Relaxed structures from a DFT study of an adlayer of atomic I on Al-terminated Al3Ti(110)

They can include metastable forms and reference structures, such as a clean host or a free molecule. Learned potentials proposed many of the starting structures, and made any amorphous part.

A slab (Al66I7Ti18), relaxed in rev-vdW-DF2 with the first 48 atoms held:
91
Lattice="10.842 0 0 -2.7105 12.9145 0 0 0 25" pbc="T T F"
Al 1.355 2.152 6
Al 4.066 2.152 6
Al 6.776 2.152 6
Al 9.487 2.152 6
Al -1.355 6.457 6
Al 1.355 6.457 6
Al 4.066 6.457 6
Al 6.776 6.457 6
Al -1.355 10.762 6
Al 1.355 10.762 6
Al 4.066 10.762 6
Al 6.776 10.762 6
Al 0 0 7.355
Ti 2.711 0 7.355
Al 5.421 0 7.355
Ti 8.132 0 7.355
Ti 0 4.305 7.355
Al 2.71 4.305 7.355
Ti 5.421 4.305 7.355
Al 8.132 4.305 7.355
Al 0 8.61 7.355
Ti 2.711 8.61 7.355
Al 5.421 8.61 7.355
Ti 8.131 8.61 7.355
Al 1.355 2.152 8.71
Al 4.066 2.152 8.71
Al 6.776 2.152 8.71
Al 9.487 2.152 8.71
Al -1.355 6.457 8.71
Al 1.355 6.457 8.71
Al 4.066 6.457 8.71
Al 6.776 6.457 8.71
Al -1.355 10.762 8.71
Al 1.355 10.762 8.71
Al 4.066 10.762 8.71
Al 6.776 10.762 8.71
Ti 0 0 10.066
Al 2.711 0 10.066
Ti 5.421 0 10.066
Al 8.132 0 10.066
Al 0 4.305 10.066
Ti 2.71 4.305 10.066
Al 5.421 4.305 10.066
Ti 8.132 4.305 10.066
Ti 0 8.61 10.066
Al 2.711 8.61 10.066
Ti 5.421 8.61 10.066
Al 8.131 8.61 10.066
Al 1.348 2.137 11.402
Al 4.062 2.144 11.394
Al 6.781 2.148 11.392
Al 9.492 2.141 11.398
Al -1.335 6.454 11.376
Al 1.352 6.462 11.371
Al 4.05 6.469 11.377
Al 6.78 6.461 11.434
Al -1.349 10.752 11.386
Al 1.358 10.754 11.373
Al 4.07 10.758 11.372
Al 6.774 10.752 11.389
Ti 2.713 0 12.709
Ti 8.136 0.012 12.727
Ti 8.142 8.633 12.729
Ti -0.013 4.28 12.823
Ti 5.42 4.301 12.754
Ti 2.725 8.645 12.836
Al 0.004 0.013 12.921
Al 5.424 0.051 12.928
Al 0.009 8.648 12.918
Al 5.447 8.624 12.926
Al 2.71 4.298 13.017
Al 8.109 4.333 13.012
Al 4.14 6.395 14.011
Al 1.365 6.476 13.993
Al 9.41 6.575 13.995
Al 4.056 10.804 14.045
Al 1.379 2.094 14.135
Al 4.028 2.123 14.114
Al 6.81 2.147 14.114
Al 9.473 2.11 14.126
Al 6.827 10.742 14.082
Al -1.372 10.771 14.099
Al 1.366 10.818 14.07
Al 6.781 6.499 14.248
I -0.18 5.32 16.025
I 2.929 7.794 15.991
I 5.385 11.085 16.428
I 0.034 1.496 16.507
I 5.418 2.112 16.506
I 0.058 10.812 16.497
I 6.789 6.528 16.852

A slab (Al66I8Ti18), relaxed in rev-vdW-DF2 with the first 48 atoms held:
92
Lattice="10.842 0 0 -2.7105 12.9145 0 0 0 25" pbc="T T F"
Al 1.355 2.152 6
Al 4.066 2.152 6
Al 6.776 2.152 6
Al 9.487 2.152 6
Al -1.355 6.457 6
Al 1.355 6.457 6
Al 4.066 6.457 6
Al 6.776 6.457 6
Al -1.355 10.762 6
Al 1.355 10.762 6
Al 4.066 10.762 6
Al 6.776 10.762 6
Al 0 0 7.355
Ti 2.711 0 7.355
Al 5.421 0 7.355
Ti 8.132 0 7.355
Ti 0 4.305 7.355
Al 2.71 4.305 7.355
Ti 5.421 4.305 7.355
Al 8.132 4.305 7.355
Al 0 8.61 7.355
Ti 2.711 8.61 7.355
Al 5.421 8.61 7.355
Ti 8.131 8.61 7.355
Al 1.355 2.152 8.71
Al 4.066 2.152 8.71
Al 6.776 2.152 8.71
Al 9.487 2.152 8.71
Al -1.355 6.457 8.71
Al 1.355 6.457 8.71
Al 4.066 6.457 8.71
Al 6.776 6.457 8.71
Al -1.355 10.762 8.71
Al 1.355 10.762 8.71
Al 4.066 10.762 8.71
Al 6.776 10.762 8.71
Ti 0 0 10.066
Al 2.711 0 10.066
Ti 5.421 0 10.066
Al 8.132 0 10.066
Al 0 4.305 10.066
Ti 2.71 4.305 10.066
Al 5.421 4.305 10.066
Ti 8.132 4.305 10.066
Ti 0 8.61 10.066
Al 2.711 8.61 10.066
Ti 5.421 8.61 10.066
Al 8.131 8.61 10.066
Al 1.339 2.141 11.393
Al 4.062 2.143 11.391
Al 6.774 2.144 11.379
Al 9.483 2.14 11.387
Al -1.341 6.461 11.36
Al 1.343 6.464 11.369
Al 4.051 6.474 11.388
Al 6.781 6.455 11.424
Al -1.371 10.75 11.376
Al 1.355 10.765 11.421
Al 4.077 10.77 11.36
Al 6.77 10.756 11.367
Ti 2.696 0.015 12.701
Ti 5.409 4.297 12.737
Ti 8.114 0.026 12.811
Ti -0.017 4.274 12.785
Ti 2.718 8.633 12.845
Ti 8.142 8.608 12.832
Al 5.395 0.036 12.893
Al 10.826 0.024 12.89
Al 0.017 8.643 12.937
Al 5.439 8.589 12.925
Al 2.698 4.298 13.015
Al 8.106 4.324 12.969
Al 4.119 6.372 14.035
Al 1.373 6.473 13.999
Al 9.427 6.508 13.982
Al 3.994 10.728 13.969
Al 6.776 10.774 13.988
Al -1.287 10.902 14.001
Al 1.369 2.105 14.122
Al 4.005 2.105 14.095
Al 9.477 2.149 14.115
Al 6.779 2.176 14.081
Al 6.763 6.414 14.231
Al 1.337 10.872 14.218
I 3.12 7.906 15.99
I 8.389 9.511 15.975
I 5.204 11.921 16.038
I -0.122 5.592 16.149
I 0.03 1.631 16.509
I 5.399 2.239 16.455
I 6.759 6.131 16.833
I 1.198 11.191 16.81

A slab (Al66I8Ti18), relaxed in rev-vdW-DF2 with the first 48 atoms held:
92
Lattice="10.842 0 0 -2.7105 12.9145 0 0 0 25" pbc="T T F"
Al 1.355 2.152 6
Al 4.066 2.152 6
Al 6.776 2.152 6
Al 9.487 2.152 6
Al -1.355 6.457 6
Al 1.355 6.457 6
Al 4.066 6.457 6
Al 6.776 6.457 6
Al -1.355 10.762 6
Al 1.355 10.762 6
Al 4.066 10.762 6
Al 6.776 10.762 6
Al 0 0 7.355
Ti 2.711 0 7.355
Al 5.421 0 7.355
Ti 8.132 0 7.355
Ti 0 4.305 7.355
Al 2.71 4.305 7.355
Ti 5.421 4.305 7.355
Al 8.132 4.305 7.355
Al 0 8.61 7.355
Ti 2.711 8.61 7.355
Al 5.421 8.61 7.355
Ti 8.131 8.61 7.355
Al 1.355 2.152 8.71
Al 4.066 2.152 8.71
Al 6.776 2.152 8.71
Al 9.487 2.152 8.71
Al -1.355 6.457 8.71
Al 1.355 6.457 8.71
Al 4.066 6.457 8.71
Al 6.776 6.457 8.71
Al -1.355 10.762 8.71
Al 1.355 10.762 8.71
Al 4.066 10.762 8.71
Al 6.776 10.762 8.71
Ti 0 0 10.066
Al 2.711 0 10.066
Ti 5.421 0 10.066
Al 8.132 0 10.066
Al 0 4.305 10.066
Ti 2.71 4.305 10.066
Al 5.421 4.305 10.066
Ti 8.132 4.305 10.066
Ti 0 8.61 10.066
Al 2.711 8.61 10.066
Ti 5.421 8.61 10.066
Al 8.131 8.61 10.066
Al 1.362 2.134 11.382
Al 4.074 2.139 11.376
Al 6.779 2.142 11.388
Al 9.496 2.134 11.388
Al 9.48 6.449 11.419
Al 1.363 6.486 11.395
Al 4.08 6.473 11.364
Al 6.768 6.471 11.367
Al 6.795 10.748 11.375
Al -1.351 10.753 11.368
Al 1.343 10.765 11.363
Al 4.068 10.76 11.423
Ti 8.148 0.011 12.717
Ti 0.013 4.291 12.741
Ti 5.444 4.282 12.733
Ti 2.729 0.018 12.81
Ti 8.123 8.59 12.835
Al 0.018 0.027 12.908
Al 5.449 0.025 12.891
Al -0.019 8.585 12.903
Ti 2.703 8.617 12.85
Al 5.404 8.623 12.932
Al 2.732 4.304 13.009
Al 8.154 4.301 12.989
Al 4.071 6.442 14.023
Al 6.816 6.45 14.037
Al 1.421 10.719 13.978
Al -1.345 10.765 13.986
Al 6.715 10.873 14.001
Al 6.833 2.106 14.098
Al 9.48 2.128 14.111
Al 1.379 2.156 14.092
Al 4.07 2.162 14.078
Al 1.329 6.376 14.058
Al -1.34 6.396 14.211
Al 4.085 10.841 14.217
I 1.976 8.078 16.002
I 7.952 9.484 15.959
I 0.208 11.995 16.011
I 5.444 6.313 16.377
I 0.055 1.953 16.497
I 5.423 2.179 16.472
I 9.424 5.902 16.779
I 4.257 11.15 16.802

A slab (Al66I8Ti18), relaxed in rev-vdW-DF2 with the first 48 atoms held:
92
Lattice="10.842 0 0 -2.7105 12.9145 0 0 0 25" pbc="T T F"
Al 1.355 2.152 6
Al 4.066 2.152 6
Al 6.776 2.152 6
Al 9.487 2.152 6
Al -1.355 6.457 6
Al 1.355 6.457 6
Al 4.066 6.457 6
Al 6.776 6.457 6
Al -1.355 10.762 6
Al 1.355 10.762 6
Al 4.066 10.762 6
Al 6.776 10.762 6
Al 0 0 7.355
Ti 2.711 0 7.355
Al 5.421 0 7.355
Ti 8.132 0 7.355
Ti 0 4.305 7.355
Al 2.71 4.305 7.355
Ti 5.421 4.305 7.355
Al 8.132 4.305 7.355
Al 0 8.61 7.355
Ti 2.711 8.61 7.355
Al 5.421 8.61 7.355
Ti 8.131 8.61 7.355
Al 1.355 2.152 8.71
Al 4.066 2.152 8.71
Al 6.776 2.152 8.71
Al 9.487 2.152 8.71
Al -1.355 6.457 8.71
Al 1.355 6.457 8.71
Al 4.066 6.457 8.71
Al 6.776 6.457 8.71
Al -1.355 10.762 8.71
Al 1.355 10.762 8.71
Al 4.066 10.762 8.71
Al 6.776 10.762 8.71
Ti 0 0 10.066
Al 2.711 0 10.066
Ti 5.421 0 10.066
Al 8.132 0 10.066
Al 0 4.305 10.066
Ti 2.71 4.305 10.066
Al 5.421 4.305 10.066
Ti 8.132 4.305 10.066
Ti 0 8.61 10.066
Al 2.711 8.61 10.066
Ti 5.421 8.61 10.066
Al 8.131 8.61 10.066
Al 6.771 2.146 11.367
Al 9.471 2.14 11.376
Al 1.355 2.155 11.421
Al 4.077 2.16 11.36
Al 1.351 6.447 11.391
Al 4.064 6.448 11.379
Al 6.773 6.444 11.386
Al 9.471 6.445 11.393
Al -1.367 10.769 11.368
Al 1.341 10.779 11.388
Al 4.071 10.76 11.424
Al 6.791 10.766 11.36
Ti -0.015 4.319 12.701
Ti 2.699 8.601 12.737
Ti 2.718 0.023 12.845
Ti 5.404 4.331 12.811
Ti 8.115 8.579 12.784
Ti 5.432 12.912 12.833
Al 0.018 0.033 12.937
Al 2.685 4.34 12.893
Al 8.115 4.328 12.89
Al 2.729 12.894 12.924
Al -0.012 8.602 13.015
Al 5.396 8.628 12.969
Al 3.994 2.118 13.969
Al 6.776 2.164 13.989
Al 9.555 2.291 14.002
Al 1.409 10.676 14.035
Al -1.337 10.777 13.999
Al 6.717 10.811 13.982
Al -1.341 6.41 14.122
Al 1.295 6.409 14.095
Al 4.068 6.48 14.082
Al 6.766 6.454 14.114
Al 1.337 2.26 14.219
Al 4.053 10.717 14.231
I 8.387 0.897 15.974
I 5.204 3.309 16.039
I 0.419 12.211 15.991
I 8.014 9.903 16.152
I 8.16 5.939 16.509
I 2.687 6.534 16.456
I 1.198 2.569 16.812
I 4.054 10.423 16.831

A slab (Al66I8Ti18), relaxed in rev-vdW-DF2 with the first 48 atoms held:
92
Lattice="10.842 0 0 -2.7105 12.9145 0 0 0 25" pbc="T T F"
Al 1.355 2.152 6
Al 4.066 2.152 6
Al 6.776 2.152 6
Al 9.487 2.152 6
Al -1.355 6.457 6
Al 1.355 6.457 6
Al 4.066 6.457 6
Al 6.776 6.457 6
Al -1.355 10.762 6
Al 1.355 10.762 6
Al 4.066 10.762 6
Al 6.776 10.762 6
Al 0 0 7.355
Ti 2.711 0 7.355
Al 5.421 0 7.355
Ti 8.132 0 7.355
Ti 0 4.305 7.355
Al 2.71 4.305 7.355
Ti 5.421 4.305 7.355
Al 8.132 4.305 7.355
Al 0 8.61 7.355
Ti 2.711 8.61 7.355
Al 5.421 8.61 7.355
Ti 8.131 8.61 7.355
Al 1.355 2.152 8.71
Al 4.066 2.152 8.71
Al 6.776 2.152 8.71
Al 9.487 2.152 8.71
Al -1.355 6.457 8.71
Al 1.355 6.457 8.71
Al 4.066 6.457 8.71
Al 6.776 6.457 8.71
Al -1.355 10.762 8.71
Al 1.355 10.762 8.71
Al 4.066 10.762 8.71
Al 6.776 10.762 8.71
Ti 0 0 10.066
Al 2.711 0 10.066
Ti 5.421 0 10.066
Al 8.132 0 10.066
Al 0 4.305 10.066
Ti 2.71 4.305 10.066
Al 5.421 4.305 10.066
Ti 8.132 4.305 10.066
Ti 0 8.61 10.066
Al 2.711 8.61 10.066
Ti 5.421 8.61 10.066
Al 8.131 8.61 10.066
Al 1.351 2.136 11.372
Al 4.071 2.136 11.373
Al 6.772 2.136 11.372
Al 9.492 2.136 11.373
Al -1.35 6.474 11.372
Al 1.35 6.474 11.373
Al 4.071 6.474 11.372
Al 6.772 6.474 11.373
Al -1.355 10.762 11.382
Al 1.355 10.762 11.382
Al 4.066 10.762 11.383
Al 6.776 10.762 11.382
Ti 0.001 4.305 12.712
Ti 5.422 4.305 12.711
Ti 2.711 0.035 12.829
Ti 8.132 0.035 12.83
Ti 2.712 8.574 12.83
Ti 8.134 8.575 12.83
Al 0.001 0.023 12.92
Al 5.423 0.023 12.92
Al 0.001 8.587 12.92
Al 5.422 8.587 12.92
Al 2.711 4.305 12.983
Al 8.132 4.305 12.983
Al -1.354 10.763 14.013
Al 1.357 10.762 14.012
Al 4.067 10.762 14.014
Al 6.778 10.762 14.013
Al 1.362 2.183 14.063
Al 4.062 2.185 14.065
Al 6.783 2.183 14.063
Al 9.483 2.185 14.065
Al 1.361 6.425 14.064
Al 4.062 6.427 14.063
Al 6.782 6.425 14.065
Al 9.483 6.427 14.064
I 2.712 9.298 16.023
I 8.133 9.298 16.022
I 0.006 12.224 16.021
I 5.421 12.227 16.022
I 0.005 2.216 16.481
I 5.425 2.219 16.48
I -0.001 6.39 16.481
I 5.419 6.391 16.481

A slab (Al66I10Ti18), relaxed in rev-vdW-DF2 with the first 48 atoms held:
94
Lattice="10.842 0 0 -2.7105 12.9145 0 0 0 25" pbc="T T F"
Al 1.355 2.152 6
Al 4.066 2.152 6
Al 6.776 2.152 6
Al 9.487 2.152 6
Al -1.355 6.457 6
Al 1.355 6.457 6
Al 4.066 6.457 6
Al 6.776 6.457 6
Al -1.355 10.762 6
Al 1.355 10.762 6
Al 4.066 10.762 6
Al 6.776 10.762 6
Al 0 0 7.355
Ti 2.711 0 7.355
Al 5.421 0 7.355
Ti 8.132 0 7.355
Ti 0 4.305 7.355
Al 2.71 4.305 7.355
Ti 5.421 4.305 7.355
Al 8.132 4.305 7.355
Al 0 8.61 7.355
Ti 2.711 8.61 7.355
Al 5.421 8.61 7.355
Ti 8.131 8.61 7.355
Al 1.355 2.152 8.71
Al 4.066 2.152 8.71
Al 6.776 2.152 8.71
Al 9.487 2.152 8.71
Al -1.355 6.457 8.71
Al 1.355 6.457 8.71
Al 4.066 6.457 8.71
Al 6.776 6.457 8.71
Al -1.355 10.762 8.71
Al 1.355 10.762 8.71
Al 4.066 10.762 8.71
Al 6.776 10.762 8.71
Ti 0 0 10.066
Al 2.711 0 10.066
Ti 5.421 0 10.066
Al 8.132 0 10.066
Al 0 4.305 10.066
Ti 2.71 4.305 10.066
Al 5.421 4.305 10.066
Ti 8.132 4.305 10.066
Ti 0 8.61 10.066
Al 2.711 8.61 10.066
Ti 5.421 8.61 10.066
Al 8.131 8.61 10.066
Al 4.062 10.74 11.342
Al 1.327 2.132 11.38
Al 9.453 2.107 11.405
Al 4.059 2.166 11.392
Al 1.351 6.456 11.415
Al 4.07 6.493 11.385
Al 6.761 6.475 11.376
Al 9.475 6.479 11.408
Al 6.786 10.742 11.427
Al -1.328 10.767 11.375
Al 1.359 10.752 11.371
Al 6.756 2.15 11.528
Ti -0.036 4.304 12.729
Ti 5.398 4.341 12.699
Ti 5.42 12.865 12.747
Ti 2.721 0.041 12.848
Ti 2.706 8.564 12.818
Al 10.824 0.015 12.905
Al 8.101 4.244 12.91
Al 2.68 4.346 12.926
Al 0.012 8.562 12.892
Al 5.434 8.58 12.92
Ti 8.14 8.584 12.851
Al 2.68 12.868 12.862
Al 4.13 10.773 13.934
Al -1.421 10.691 13.986
Al 1.32 10.74 13.977
Al 1.432 2.213 14.059
Al 4.145 2.246 14.088
Al 9.534 2.196 14.097
Al 9.47 6.311 14.092
Al 4.032 6.405 14.112
Al 6.72 6.389 14.065
Al 1.318 6.399 14.231
Al 6.762 10.785 14.232
Al 6.239 3.723 15.164
I 7.439 1.008 15.351
I 9.024 8.183 15.938
I -0.221 12.104 15.932
I 2.82 9.644 15.984
I 0.21 2.128 16.435
I 5.289 6.968 16.435
I 4.225 2.632 16.82
I 1.434 6.016 16.809
I 6.718 10.978 16.846
I 7.946 4.383 17.036

A slab (Al66I10Ti18), relaxed in rev-vdW-DF2 with the first 48 atoms held:
94
Lattice="10.842 0 0 -2.7105 12.9145 0 0 0 25" pbc="T T F"
Al 1.355 2.152 6
Al 4.066 2.152 6
Al 6.776 2.152 6
Al 9.487 2.152 6
Al -1.355 6.457 6
Al 1.355 6.457 6
Al 4.066 6.457 6
Al 6.776 6.457 6
Al -1.355 10.762 6
Al 1.355 10.762 6
Al 4.066 10.762 6
Al 6.776 10.762 6
Al 0 0 7.355
Ti 2.711 0 7.355
Al 5.421 0 7.355
Ti 8.132 0 7.355
Ti 0 4.305 7.355
Al 2.71 4.305 7.355
Ti 5.421 4.305 7.355
Al 8.132 4.305 7.355
Al 0 8.61 7.355
Ti 2.711 8.61 7.355
Al 5.421 8.61 7.355
Ti 8.131 8.61 7.355
Al 1.355 2.152 8.71
Al 4.066 2.152 8.71
Al 6.776 2.152 8.71
Al 9.487 2.152 8.71
Al -1.355 6.457 8.71
Al 1.355 6.457 8.71
Al 4.066 6.457 8.71
Al 6.776 6.457 8.71
Al -1.355 10.762 8.71
Al 1.355 10.762 8.71
Al 4.066 10.762 8.71
Al 6.776 10.762 8.71
Ti 0 0 10.066
Al 2.711 0 10.066
Ti 5.421 0 10.066
Al 8.132 0 10.066
Al 0 4.305 10.066
Ti 2.71 4.305 10.066
Al 5.421 4.305 10.066
Ti 8.132 4.305 10.066
Ti 0 8.61 10.066
Al 2.711 8.61 10.066
Ti 5.421 8.61 10.066
Al 8.131 8.61 10.066
Al -1.359 10.74 11.342
Al 4.031 2.107 11.405
Al 6.748 2.132 11.38
Al 9.479 2.165 11.392
Al -1.352 6.493 11.385
Al 1.339 6.475 11.377
Al 4.054 6.48 11.408
Al 6.771 6.456 11.415
Al 1.364 10.742 11.427
Al 4.093 10.767 11.376
Al 6.78 10.752 11.371
Al 1.335 2.15 11.528
Ti -0.023 4.341 12.698
Ti 5.385 4.304 12.729
Ti -0.002 12.865 12.747
Ti 8.141 0.041 12.848
Ti 8.126 8.564 12.817
Al 5.403 0.015 12.906
Al 2.679 4.244 12.909
Al 8.1 4.347 12.926
Al 0.013 8.58 12.92
Ti 2.718 8.584 12.851
Al 5.432 8.562 12.892
Al 8.101 12.869 12.862
Al -1.292 10.773 13.933
Al 3.999 10.692 13.986
Al 6.741 10.74 13.977
Al 4.113 2.196 14.097
Al 6.852 2.214 14.059
Al 9.565 2.247 14.089
Al 4.048 6.31 14.092
Al 1.298 6.388 14.066
Al 9.452 6.405 14.112
Al 6.738 6.4 14.231
Al 1.34 10.786 14.231
Al 0.817 3.724 15.164
I 2.019 1.01 15.352
I 3.603 8.186 15.936
I 5.2 12.105 15.932
I 8.241 9.645 15.984
I 5.632 2.128 16.436
I -0.132 6.97 16.435
I 9.645 2.635 16.82
I 6.853 6.017 16.809
I 1.297 10.979 16.846
I 2.527 4.388 17.032

A slab (Al66I10Ti18), relaxed in rev-vdW-DF2 with the first 48 atoms held:
94
Lattice="10.842 0 0 -2.7105 12.9145 0 0 0 25" pbc="T T F"
Al 1.355 2.152 6
Al 4.066 2.152 6
Al 6.776 2.152 6
Al 9.487 2.152 6
Al -1.355 6.457 6
Al 1.355 6.457 6
Al 4.066 6.457 6
Al 6.776 6.457 6
Al -1.355 10.762 6
Al 1.355 10.762 6
Al 4.066 10.762 6
Al 6.776 10.762 6
Al 0 0 7.355
Ti 2.711 0 7.355
Al 5.421 0 7.355
Ti 8.132 0 7.355
Ti 0 4.305 7.355
Al 2.71 4.305 7.355
Ti 5.421 4.305 7.355
Al 8.132 4.305 7.355
Al 0 8.61 7.355
Ti 2.711 8.61 7.355
Al 5.421 8.61 7.355
Ti 8.131 8.61 7.355
Al 1.355 2.152 8.71
Al 4.066 2.152 8.71
Al 6.776 2.152 8.71
Al 9.487 2.152 8.71
Al -1.355 6.457 8.71
Al 1.355 6.457 8.71
Al 4.066 6.457 8.71
Al 6.776 6.457 8.71
Al -1.355 10.762 8.71
Al 1.355 10.762 8.71
Al 4.066 10.762 8.71
Al 6.776 10.762 8.71
Ti 0 0 10.066
Al 2.711 0 10.066
Ti 5.421 0 10.066
Al 8.132 0 10.066
Al 0 4.305 10.066
Ti 2.71 4.305 10.066
Al 5.421 4.305 10.066
Ti 8.132 4.305 10.066
Ti 0 8.61 10.066
Al 2.711 8.61 10.066
Ti 5.421 8.61 10.066
Al 8.131 8.61 10.066
Al 4.062 10.741 11.342
Al 1.328 2.132 11.38
Al 9.453 2.107 11.405
Al 4.059 2.165 11.392
Al 1.351 6.457 11.415
Al 4.07 6.493 11.385
Al 6.76 6.475 11.376
Al 9.475 6.48 11.408
Al 6.786 10.742 11.427
Al -1.328 10.767 11.375
Al 1.36 10.752 11.371
Al 6.757 2.151 11.528
Ti -0.036 4.305 12.729
Ti 5.398 4.341 12.698
Ti 5.421 12.866 12.747
Ti 2.721 0.041 12.848
Ti 2.707 8.565 12.817
Al 10.825 0.016 12.905
Al 8.101 4.246 12.91
Al 2.68 4.347 12.926
Al 0.013 8.563 12.892
Al 5.435 8.582 12.92
Ti 8.14 8.585 12.851
Al 2.681 12.869 12.862
Al 4.13 10.775 13.934
Al -1.42 10.692 13.986
Al 1.321 10.74 13.977
Al 1.431 2.214 14.06
Al 4.145 2.247 14.089
Al 9.534 2.197 14.098
Al 9.471 6.312 14.092
Al 4.032 6.407 14.111
Al 6.72 6.389 14.065
Al 1.319 6.4 14.232
Al 6.762 10.787 14.232
Al 6.239 3.724 15.163
I 7.439 1.009 15.35
I 9.027 8.185 15.937
I -0.22 12.104 15.932
I 2.821 9.646 15.985
I 0.21 2.125 16.435
I 5.292 6.967 16.433
I 4.224 2.633 16.819
I 1.435 6.014 16.808
I 6.719 10.978 16.846
I 7.953 4.386 17.028

A slab (Al66I10Ti18), relaxed in rev-vdW-DF2 with the first 48 atoms held:
94
Lattice="10.842 0 0 -2.7105 12.9145 0 0 0 25" pbc="T T F"
Al 1.355 2.152 6
Al 4.066 2.152 6
Al 6.776 2.152 6
Al 9.487 2.152 6
Al -1.355 6.457 6
Al 1.355 6.457 6
Al 4.066 6.457 6
Al 6.776 6.457 6
Al -1.355 10.762 6
Al 1.355 10.762 6
Al 4.066 10.762 6
Al 6.776 10.762 6
Al 0 0 7.355
Ti 2.711 0 7.355
Al 5.421 0 7.355
Ti 8.132 0 7.355
Ti 0 4.305 7.355
Al 2.71 4.305 7.355
Ti 5.421 4.305 7.355
Al 8.132 4.305 7.355
Al 0 8.61 7.355
Ti 2.711 8.61 7.355
Al 5.421 8.61 7.355
Ti 8.131 8.61 7.355
Al 1.355 2.152 8.71
Al 4.066 2.152 8.71
Al 6.776 2.152 8.71
Al 9.487 2.152 8.71
Al -1.355 6.457 8.71
Al 1.355 6.457 8.71
Al 4.066 6.457 8.71
Al 6.776 6.457 8.71
Al -1.355 10.762 8.71
Al 1.355 10.762 8.71
Al 4.066 10.762 8.71
Al 6.776 10.762 8.71
Ti 0 0 10.066
Al 2.711 0 10.066
Ti 5.421 0 10.066
Al 8.132 0 10.066
Al 0 4.305 10.066
Ti 2.71 4.305 10.066
Al 5.421 4.305 10.066
Ti 8.132 4.305 10.066
Ti 0 8.61 10.066
Al 2.711 8.61 10.066
Ti 5.421 8.61 10.066
Al 8.131 8.61 10.066
Al 6.775 6.474 11.349
Al 4.065 10.742 11.342
Al 1.34 2.136 11.38
Al 9.462 2.11 11.404
Al 4.067 2.169 11.417
Al 1.339 6.468 11.408
Al 4.069 6.48 11.393
Al 9.462 6.459 11.39
Al 1.354 10.75 11.374
Al 6.793 10.749 11.419
Al -1.333 10.771 11.36
Al 6.758 2.168 11.518
Ti -0.012 4.294 12.723
Ti 5.432 12.876 12.736
Ti 2.726 0.03 12.847
Ti 5.407 4.354 12.755
Ti 2.721 8.581 12.803
Ti 8.138 8.61 12.819
Al 10.835 0.027 12.895
Al 8.138 4.294 12.907
Al 0.013 8.568 12.94
Al 5.426 8.606 12.916
Al 2.688 12.848 12.852
Al 2.698 4.373 12.96
Al 6.715 6.387 13.921
Al 4.146 10.788 13.94
Al -1.259 6.353 14.041
Al -1.418 10.692 13.957
Al 1.352 10.73 13.997
Al 1.475 2.201 14.066
Al 4.221 2.234 14.124
Al 9.555 2.228 14.114
Al 4.056 6.483 14.143
Al 1.368 6.473 14.187
Al 6.778 10.806 14.213
I 7.442 1.058 15.24
Al 5.765 4.167 15.506
I 8.074 7.723 15.808
I -0.244 12.005 15.951
I 2.914 9.697 16.054
I 0.201 2.163 16.439
I 0.69 6.332 16.716
I 4.468 6.295 16.812
I 6.749 10.998 16.84
I 4.151 2.306 16.882
I 7.703 4.166 17.258

A slab (Al66I10Ti18), relaxed in rev-vdW-DF2 with the first 48 atoms held:
94
Lattice="10.842 0 0 -2.7105 12.9145 0 0 0 25" pbc="T T F"
Al 1.355 2.152 6
Al 4.066 2.152 6
Al 6.776 2.152 6
Al 9.487 2.152 6
Al -1.355 6.457 6
Al 1.355 6.457 6
Al 4.066 6.457 6
Al 6.776 6.457 6
Al -1.355 10.762 6
Al 1.355 10.762 6
Al 4.066 10.762 6
Al 6.776 10.762 6
Al 0 0 7.355
Ti 2.711 0 7.355
Al 5.421 0 7.355
Ti 8.132 0 7.355
Ti 0 4.305 7.355
Al 2.71 4.305 7.355
Ti 5.421 4.305 7.355
Al 8.132 4.305 7.355
Al 0 8.61 7.355
Ti 2.711 8.61 7.355
Al 5.421 8.61 7.355
Ti 8.131 8.61 7.355
Al 1.355 2.152 8.71
Al 4.066 2.152 8.71
Al 6.776 2.152 8.71
Al 9.487 2.152 8.71
Al -1.355 6.457 8.71
Al 1.355 6.457 8.71
Al 4.066 6.457 8.71
Al 6.776 6.457 8.71
Al -1.355 10.762 8.71
Al 1.355 10.762 8.71
Al 4.066 10.762 8.71
Al 6.776 10.762 8.71
Ti 0 0 10.066
Al 2.711 0 10.066
Ti 5.421 0 10.066
Al 8.132 0 10.066
Al 0 4.305 10.066
Ti 2.71 4.305 10.066
Al 5.421 4.305 10.066
Ti 8.132 4.305 10.066
Ti 0 8.61 10.066
Al 2.711 8.61 10.066
Ti 5.421 8.61 10.066
Al 8.131 8.61 10.066
Al 6.777 6.477 11.343
Al 4.068 10.745 11.348
Al 9.486 2.136 11.417
Al 1.371 2.169 11.381
Al 4.09 2.195 11.404
Al 1.333 6.449 11.36
Al -1.355 6.47 11.374
Al 4.049 6.47 11.42
Al 6.774 10.739 11.393
Al -1.339 10.751 11.408
Al 1.38 10.761 11.391
Al 6.794 2.137 11.519
Ti 2.723 0.011 12.723
Ti 5.411 4.344 12.736
Ti -0.015 4.275 12.847
Ti 2.704 8.61 12.82
Ti 8.121 8.639 12.804
Ti 5.435 12.865 12.754
Al 5.414 0.01 12.907
Al 2.718 4.279 12.895
Al 8.155 4.372 12.853
Al 5.417 8.613 12.916
Al -0.013 8.652 12.94
Al 8.144 12.846 12.96
Al 6.697 6.432 13.94
Al 4.126 10.833 13.921
Al -1.351 6.489 13.996
Al 1.418 6.528 13.958
Al 1.259 10.866 14.042
Al 1.235 2.104 14.066
Al 4 2.078 14.113
Al 9.331 2.071 14.123
Al 6.785 10.737 14.142
Al 4.064 6.414 14.214
Al -1.367 10.746 14.186
I 6.113 3.248 15.241
Al 7.787 0.139 15.504
I 2.768 9.498 15.808
I 0.246 5.215 15.951
I 7.93 7.526 16.052
I 2.511 2.142 16.438
I -0.689 10.888 16.716
I 4.095 6.224 16.84
I 6.374 10.926 16.811
I 9.403 1.999 16.882
I 5.849 0.14 17.255
